Relaxed crystal structures

Li2MgZnN2 (R3m), relaxed in r2SCAN+rVV10:
{"group": "R3m", "cell": {"a": 3.468, "c": 16.945}, "sites": [["Li", "3a", 0, 0, 0], ["Li", "3a", 0, 0, 0.4914], ["Mg", "3a", 0, 0, 0.2441], ["Zn", "3a", 0, 0, 0.7467], ["N", "3a", 0, 0, 0.37], ["N", "3a", 0, 0, 0.8703]]}

Na2ZnNCl (P4/mmm), relaxed in r2SCAN+rVV10:
{"group": "P4/mmm", "cell": {"a": 4.896, "c": 3.586}, "sites": [["N", "1a", 0, 0, 0], ["Zn", "1b", 0, 0, 0.5], ["Na", "2f", 0, 0.5, 0], ["Cl", "1d", 0.5, 0.5, 0.5]]}

Mg2ZnBN3 (P63/mmc), relaxed in r2SCAN+rVV10:
{"group": "P6_3/mmc", "cell": {"a": 3.435, "c": 16.453}, "sites": [["Zn", "2b", 0, 0, 0.25], ["Mg", "4f", "1/3", "2/3", 0.1229], ["B", "2a", 0, 0, 0], ["N", "4e", 0, 0, 0.0813], ["N", "2c", "1/3", "2/3", 0.25]]}

MgZn2BN3 (P63mc), relaxed in r2SCAN+rVV10:
{"group": "P6_3mc", "cell": {"a": 3.411, "c": 16.331}, "sites": [["B", "2a", 0, 0, 0], ["N", "2a", 0, 0, 0.0816], ["Mg", "2b", "1/3", "2/3", 0.1243], ["N", "2b", "1/3", "2/3", 0.2517], ["Zn", "2a", 0, 0, 0.2544], ["Zn", "2b", "1/3", "2/3", 0.3765], ["N", "2a", 0, 0, 0.4177]]}

Mg2ZnBN3 (P-6m2), relaxed in r2SCAN+rVV10:
{"group": "P-6m2", "cell": {"a": 3.433, "c": 8.234}, "sites": [["B", "1a", 0, 0, 0], ["Zn", "1b", 0, 0, 0.5], ["N", "2g", 0, 0, 0.1624], ["Mg", "2h", "1/3", "2/3", 0.2461], ["N", "1d", "1/3", "2/3", 0.5]]}

Mg2ZnBN3 (R3m), relaxed in r2SCAN+rVV10:
{"group": "R3m", "cell": {"a": 3.425, "c": 24.763}, "sites": [["B", "3a", 0, 0, 0], ["N", "3a", 0, 0, 0.0541], ["N", "3a", 0, 0, 0.9461], ["Zn", "3a", 0, 0, 0.1648], ["Mg", "3a", 0, 0, 0.4143], ["N", "3a", 0, 0, 0.4993], ["Mg", "3a", 0, 0, 0.5843]]}

Mg2ZnBN3 (Pmmm), relaxed in r2SCAN+rVV10:
{"group": "Pmmm", "cell": {"a": 3.804, "b": 3.399, "c": 6.79}, "sites": [["B", "1f", 0.5, 0.5, 0], ["N", "2t", 0.5, 0.5, 0.1971], ["Mg", "2r", 0, 0.5, 0.2948], ["N", "1c", 0, 0, 0.5], ["Zn", "1d", 0.5, 0, 0.5]]}

Mg2ZnBN3 (P63/mmc), relaxed in r2SCAN+rVV10:
{"group": "P6_3/mmc", "cell": {"a": 3.412, "c": 16.626}, "sites": [["Zn", "2d", "1/3", "2/3", 0.75], ["Mg", "4f", "1/3", "2/3", 0.1218], ["B", "2a", 0, 0, 0], ["N", "4e", 0, 0, 0.0804], ["N", "2c", "1/3", "2/3", 0.25]]}
